Relaxed structures: TaNb2Ru5

In TaNb2Ru5, one Ta atom in 4 was replaced by Ti, Zr or W. All runs used one cell of 32 atoms, in which the atoms and the lattice relaxed.

TaNb2Ru5 (Pbam), relaxed in PBEsol:
{"group": "Pbam", "cell": {"a": 5.403, "b": 10.466, "c": 4.233}, "sites": [["Nb", "4h", 0.1544, 0.3566, 0.5], ["Ru", "2c", 0, 0.5, 0], ["Ru", "4g", 0.1118, 0.7596, 0], ["Ru", "4h", 0.1785, 0.1085, 0.5], ["Ta", "2a", 0, 0, 0]]}

Ti substituting for Ta in TaNb2Ru5 (Pbam), 1 in 4, relaxed in r2SCAN:
{"group": "C2/m", "cell": {"a": 10.808, "b": 8.57, "c": 10.463, "beta": 90.21}, "sites": [["Nb", "8j", 0.0745, 0.2499, 0.3563], ["Nb", "8j", 0.1745, 0.2486, 0.8587], ["Ru", "2c", 0, 0, 0.5], ["Ru", "2d", 0, 0.5, 0.5], ["Ru", "4i", 0.0623, 0, 0.7657], ["Ru", "4i", 0.0633, 0.5, 0.7634], ["Ru", "4i", 0.1867, 0, 0.2628], ["Ru", "4i", 0.1867, 0.5, 0.2618], ["Ru", "4i", 0.2489, 0, 0], ["Ru", "8j", 0.0868, 0.2472, 0.1079], ["Ru", "8j", 0.1627, 0.2499, 0.6086], ["Ta", "2b", 0, 0.5, 0], ["Ta", "4i", 0.2499, 0, 0.5001], ["Ti", "2a", 0, 0, 0]]}

Ti substituting for Ta in TaNb2Ru5 (Pbam), 1 in 4, relaxed in PBEsol:
{"group": "C2/m", "cell": {"a": 10.775, "b": 8.473, "c": 10.425, "beta": 90.41}, "sites": [["Nb", "8j", 0.0756, 0.2498, 0.3561], ["Nb", "8j", 0.1734, 0.2488, 0.8584], ["Ru", "2c", 0, 0, 0.5], ["Ru", "2d", 0, 0.5, 0.5], ["Ru", "4i", 0.0581, 0, 0.7636], ["Ru", "4i", 0.0588, 0.5, 0.7611], ["Ru", "4i", 0.191, 0.5, 0.2592], ["Ru", "4i", 0.1912, 0, 0.2599], ["Ru", "4i", 0.2484, 0, 0.9998], ["Ru", "8j", 0.0876, 0.2467, 0.1078], ["Ru", "8j", 0.1617, 0.2498, 0.6088], ["Ta", "2b", 0, 0.5, 0], ["Ta", "4i", 0.25, 0, 0.5001], ["Ti", "2a", 0, 0, 0]]}

Zr substituting for Ta in TaNb2Ru5 (Pbam), 1 in 4, relaxed in r2SCAN:
{"group": "C2/m", "cell": {"a": 10.85, "b": 8.608, "c": 10.497, "beta": 90.27}, "sites": [["Nb", "8j", 0.0741, 0.2496, 0.357], ["Nb", "8j", 0.1756, 0.2501, 0.8566], ["Ru", "2c", 0, 0, 0.5], ["Ru", "2d", 0, 0.5, 0.5], ["Ru", "4i", 0.0639, 0.5, 0.7631], ["Ru", "4i", 0.0639, 0, 0.7587], ["Ru", "4i", 0.1864, 0, 0.2634], ["Ru", "4i", 0.1865, 0.5, 0.2634], ["Ru", "4i", 0.2461, 0.5, 0.9988], ["Ru", "8j", 0.0883, 0.2542, 0.1102], ["Ru", "8j", 0.163, 0.2507, 0.6077], ["Ta", "2b", 0, 0.5, 0], ["Ta", "4i", 0.25, 0.5, 0.4995], ["Zr", "2a", 0, 0, 0]]}

Zr substituting for Ta in TaNb2Ru5 (Pbam), 1 in 4, relaxed in PBEsol:
{"group": "C2/m", "cell": {"a": 10.821, "b": 8.497, "c": 10.467, "beta": 90.37}, "sites": [["Nb", "8j", 0.0757, 0.2495, 0.3569], ["Nb", "8j", 0.1741, 0.2499, 0.8563], ["Ru", "2c", 0, 0, 0.5], ["Ru", "2d", 0, 0.5, 0.5], ["Ru", "4i", 0.058, 0, 0.7561], ["Ru", "4i", 0.0584, 0.5, 0.7603], ["Ru", "4i", 0.192, 0, 0.2601], ["Ru", "4i", 0.1922, 0.5, 0.2599], ["Ru", "4i", 0.246, 0.5, 0.9987], ["Ru", "8j", 0.0895, 0.2537, 0.1104], ["Ru", "8j", 0.1617, 0.2506, 0.608], ["Ta", "2b", 0, 0.5, 0], ["Ta", "4i", 0.25, 0.5, 0.4996], ["Zr", "2a", 0, 0, 0]]}

W substituting for Ta in TaNb2Ru5 (Pbam), 1 in 4, relaxed in r2SCAN:
{"group": "C2/m", "cell": {"a": 10.811, "b": 8.594, "c": 10.473, "beta": 90.28}, "sites": [["Nb", "8j", 0.0759, 0.2504, 0.6432], ["Nb", "8j", 0.1748, 0.2502, 0.1434], ["Ru", "2c", 0, 0, 0.5], ["Ru", "2d", 0, 0.5, 0.5], ["Ru", "4i", 0.0627, 0, 0.2329], ["Ru", "4i", 0.0629, 0.5, 0.2359], ["Ru", "4i", 0.1868, 0, 0.7356], ["Ru", "4i", 0.1869, 0.5, 0.7366], ["Ru", "4i", 0.2478, 0, 0.0005], ["Ru", "8j", 0.0874, 0.2474, 0.8936], ["Ru", "8j", 0.1618, 0.2498, 0.3918], ["Ta", "2b", 0, 0.5, 0], ["Ta", "4i", 0.2499, 0, 0.4998], ["W", "2a", 0, 0, 0]]}

W substituting for Ta in TaNb2Ru5 (Pbam), 1 in 4, relaxed in PBEsol:
{"group": "C2/m", "cell": {"a": 10.811, "b": 8.42, "c": 10.484, "beta": 90.4}, "sites": [["Nb", "8j", 0.079, 0.2509, 0.6437], ["Nb", "8j", 0.1715, 0.2492, 0.1436], ["Ru", "2c", 0, 0, 0.5], ["Ru", "2d", 0, 0.5, 0.5], ["Ru", "4i", 0.0517, 0, 0.2392], ["Ru", "4i", 0.0524, 0.5, 0.2417], ["Ru", "4i", 0.1973, 0, 0.7402], ["Ru", "4i", 0.198, 0.5, 0.743], ["Ru", "4i", 0.2486, 0, 0.9992], ["Ru", "8j", 0.0897, 0.2477, 0.8927], ["Ru", "8j", 0.1596, 0.2499, 0.391], ["Ta", "2b", 0, 0.5, 0], ["Ta", "4i", 0.2498, 0, 0.4994], ["W", "2a", 0, 0, 0]]}
